Relaxed structures: Cs2NaMnH6

One point defect at a time was put into Cs2NaMnH6: Na vacancy; Mn vacancy; Cs interstitial. The perfect cell has 60 atoms. Its lattice was held, and the atoms relaxed.

A neutral Na vacancy in Cs2NaMnH6 (P-3m1), 60-atom cell, spin-polarized, relaxed in r2SCAN:
{"group": "P-31m", "cell": {"a": 10.866, "c": 11.116}, "sites": [["Cs", "6k", 0, 0.3253, 0.866], ["Cs", "6k", 0, 0.3385, 0.3547], ["H", "6k", 0, 0.1254, 0.6628], ["H", "6k", 0, 0.1271, 0.168], ["H", "12l", 0.2057, 0.5407, 0.1625], ["H", "12l", 0.2069, 0.5385, 0.6651], ["Mn", "2e", 0, 0, 0.2483], ["Mn", "4h", "1/3", "2/3", 0.2491], ["Na", "1b", 0, 0, 0.5], ["Na", "2c", "1/3", "2/3", 0], ["Na", "2d", "1/3", "2/3", 0.5]]}

A neutral Na vacancy in Cs2NaMnH6 (P-3m1), 60-atom cell, spin-polarized, relaxed in PBEsol:
{"group": "P-31m", "cell": {"a": 10.702, "c": 11.214}, "sites": [["Cs", "6k", 0, 0.3231, 0.8583], ["Cs", "6k", 0, 0.3362, 0.3486], ["H", "6k", 0, 0.1247, 0.1689], ["H", "6k", 0, 0.13, 0.6618], ["H", "12l", 0.2052, 0.5402, 0.1634], ["H", "12l", 0.206, 0.5379, 0.6663], ["Mn", "2e", 0, 0, 0.2541], ["Mn", "4h", "1/3", "2/3", 0.2491], ["Na", "1b", 0, 0, 0.5], ["Na", "2c", "1/3", "2/3", 0], ["Na", "2d", "1/3", "2/3", 0.5]]}

A neutral Na vacancy in Cs2NaMnH6 (P-3m1), 60-atom cell, spin-polarized, relaxed in r2SCAN+rVV10:
{"group": "P-31m", "cell": {"a": 10.702, "c": 10.983}, "sites": [["Cs", "6k", 0, 0.3255, 0.874], ["Cs", "6k", 0, 0.3379, 0.3603], ["H", "6k", 0, 0.1276, 0.6642], ["H", "6k", 0, 0.1289, 0.1645], ["H", "12l", 0.2034, 0.5383, 0.1618], ["H", "12l", 0.2046, 0.5362, 0.6648], ["Mn", "2e", 0, 0, 0.2461], ["Mn", "4h", "1/3", "2/3", 0.2489], ["Na", "1b", 0, 0, 0.5], ["Na", "2c", "1/3", "2/3", 0], ["Na", "2d", "1/3", "2/3", 0.5]]}

A neutral Mn vacancy in Cs2NaMnH6 (P-3m1), 60-atom cell, spin-polarized, relaxed in r2SCAN:
{"group": "P-31m", "cell": {"a": 10.866, "c": 11.116}, "sites": [["Cs", "6k", 0, 0.3151, 0.5945], ["Cs", "6k", 0, 0.3324, 0.1143], ["H", "6k", 0, 0.1234, 0.9143], ["H", "6k", 0, 0.195, 0.3472], ["H", "12l", 0.2079, 0.541, 0.9144], ["H", "12l", 0.2083, 0.5447, 0.414], ["Mn", "1a", 0, 0, 0], ["Mn", "2c", "1/3", "2/3", 0], ["Mn", "2d", "1/3", "2/3", 0.5], ["Na", "2e", 0, 0, 0.2838], ["Na", "4h", "1/3", "2/3", 0.2486]]}

A neutral Mn vacancy in Cs2NaMnH6 (P-3m1), 60-atom cell, spin-polarized, relaxed in PBEsol:
{"group": "P-31m", "cell": {"a": 10.702, "c": 11.214}, "sites": [["Cs", "6k", 0, 0.3153, 0.5868], ["Cs", "6k", 0, 0.3289, 0.1138], ["H", "6k", 0, 0.1257, 0.9153], ["H", "6k", 0, 0.1975, 0.3456], ["H", "12l", 0.2053, 0.5435, 0.4148], ["H", "12l", 0.2067, 0.5401, 0.9154], ["Mn", "1a", 0, 0, 0], ["Mn", "2c", "1/3", "2/3", 0], ["Mn", "2d", "1/3", "2/3", 0.5], ["Na", "2e", 0, 0, 0.2805], ["Na", "4h", "1/3", "2/3", 0.2504]]}

A neutral Mn vacancy in Cs2NaMnH6 (P-3m1), 60-atom cell, spin-polarized, relaxed in r2SCAN+rVV10:
{"group": "P-31m", "cell": {"a": 10.702, "c": 10.983}, "sites": [["Cs", "6k", 0, 0.3169, 0.5997], ["Cs", "6k", 0, 0.3337, 0.1169], ["H", "6k", 0, 0.1253, 0.9129], ["H", "6k", 0, 0.1968, 0.3503], ["H", "12l", 0.2057, 0.5386, 0.9138], ["H", "12l", 0.2061, 0.5425, 0.4133], ["Mn", "1a", 0, 0, 0], ["Mn", "2c", "1/3", "2/3", 0], ["Mn", "2d", "1/3", "2/3", 0.5], ["Na", "2e", 0, 0, 0.2874], ["Na", "4h", "1/3", "2/3", 0.2486]]}

A neutral Cs interstitial in Cs2NaMnH6 (P-3m1), 60-atom cell, spin-polarized, relaxed in r2SCAN:
61
Lattice="9.4102 -5.433 0 -9.4102 -5.433 0 0 0 -11.116" pbc="T T T"
Na -3.254 -5.365 -11.096
Cs 0.016 -7.253 -9.754
Cs -3.105 -1.824 -9.523
Cs 3.164 -1.832 -9.523
H -1.156 -10.177 -9.355
H 3.148 -6.83 -9.36
H 1.963 -4.777 -9.355
H -8.195 -4.744 -9.36
H -3.094 -6.82 -9.327
H -4.306 -4.758 -9.26
H -1.914 -4.777 -9.327
H 4.365 -4.768 -9.308
H 0.038 -1.396 -9.308
Mn 3.15 -5.462 -8.379
Mn -9.378 -5.43 -8.379
Mn -3.092 -5.459 -8.342
H 0.026 -9.495 -7.447
H -4.278 -6.161 -7.374
H 4.337 -6.167 -7.414
H -8.174 -6.106 -7.414
H -1.902 -6.146 -7.417
H 1.963 -6.141 -7.447
H 8.239 -6.1 -7.409
H -3.077 -4.081 -7.374
H 3.129 -4.085 -7.409
Cs -6.146 -3.696 -7.261
Cs 6.204 -3.702 -7.273
Cs 0.035 -3.522 -7.273
Cs 0.058 -7.277 -5.964
Na 3.203 -5.422 -5.576
Na 0.024 -0.063 -5.576
Na -3.137 -5.433 -5.535
Cs -3.111 -1.825 -3.984
Cs 3.162 -1.826 -3.984
H 4.354 -4.754 -3.811
H -4.32 -4.75 -3.796
H 0.021 -1.394 -3.811
H -1.149 -10.101 -3.715
H 1.177 -10.102 -3.724
H -3.045 -6.837 -3.669
H 3.064 -6.834 -3.724
H -1.875 -4.81 -3.669
H 1.9 -4.821 -3.715
Mn -3.169 -5.414 -2.754
Mn 3.188 -5.423 -2.793
Mn 0.017 -0.049 -2.793
Cs -0.02 -7.232 -2.631
H 4.416 -6.11 -1.88
H 3.22 -4.024 -1.87
H -1.179 -0.777 -1.87
H 1.226 -0.77 -1.88
H -4.405 -6.094 -1.843
H -3.198 -4.004 -1.843
H 0.023 -9.683 -1.68
H 2.124 -6.044 -1.68
H -2.114 -6.024 -1.628
Cs -6.208 -3.66 -1.637
Cs 6.222 -3.677 -1.622
Cs 0.022 -3.55 -1.622
Na 3.277 -5.385 -0.015
Na 0.028 -0.145 -0.015

A neutral Cs interstitial in Cs2NaMnH6 (P-3m1), 60-atom cell, spin-polarized, relaxed in r2SCAN+rVV10:
61
Lattice="9.2686 -5.3512 0 -9.2686 -5.3512 0 0 0 -10.9834" pbc="T T T"
Na -3.229 -5.271 -10.961
Cs 0.012 -7.142 -9.657
Cs -3.06 -1.799 -9.482
Cs 3.117 -1.802 -9.482
H -1.16 -10.021 -9.26
H 3.106 -6.743 -9.263
H -8.055 -4.669 -9.263
H 1.92 -4.687 -9.26
H -3.059 -6.733 -9.226
H -4.28 -4.664 -9.152
H -1.878 -4.686 -9.226
H 4.333 -4.673 -9.204
H 0.035 -1.416 -9.204
Mn -9.24 -5.359 -8.287
Mn 3.111 -5.372 -8.287
Mn -3.059 -5.369 -8.243
H 0.021 -9.344 -7.363
H 1.923 -6.049 -7.363
H -4.244 -6.078 -7.28
H -1.869 -6.056 -7.327
H 4.296 -6.083 -7.324
H -8.032 -6.03 -7.324
H 8.09 -6.028 -7.322
H -3.037 -3.988 -7.28
H 3.087 -3.992 -7.322
Cs -6.061 -3.636 -7.101
Cs 6.114 -3.642 -7.116
Cs 0.032 -3.474 -7.116
Cs 0.054 -7.166 -5.864
Na -3.089 -5.351 -5.47
Na 3.155 -5.339 -5.515
Na 0.022 -0.063 -5.515
Cs -6.151 -7.149 -4.017
Cs -3.064 -1.801 -4.017
H -4.285 -4.661 -3.761
H 4.326 -4.665 -3.782
H 0.024 -1.414 -3.782
H -1.145 -9.938 -3.679
H 1.179 -9.94 -3.688
H 3.019 -6.753 -3.688
H 1.855 -4.742 -3.679
H -2.995 -6.755 -3.627
H -1.826 -4.731 -3.627
Mn 3.156 -5.336 -2.766
Mn 0.02 -0.065 -2.766
Mn -3.132 -5.326 -2.721
Cs -0.014 -7.127 -2.57
H 4.383 -6.03 -1.858
H 3.182 -3.931 -1.851
H -1.183 -0.79 -1.851
H 1.235 -0.781 -1.858
H -4.368 -6.015 -1.817
H -3.154 -3.912 -1.817
H 0.023 -9.548 -1.649
H -2.086 -5.931 -1.591
H 2.102 -5.948 -1.649
Cs -6.126 -3.598 -1.538
Cs 6.144 -3.616 -1.524
Cs 0.025 -3.513 -1.524
Na 3.25 -5.29 -0.019
Na 0.027 -0.17 -0.019
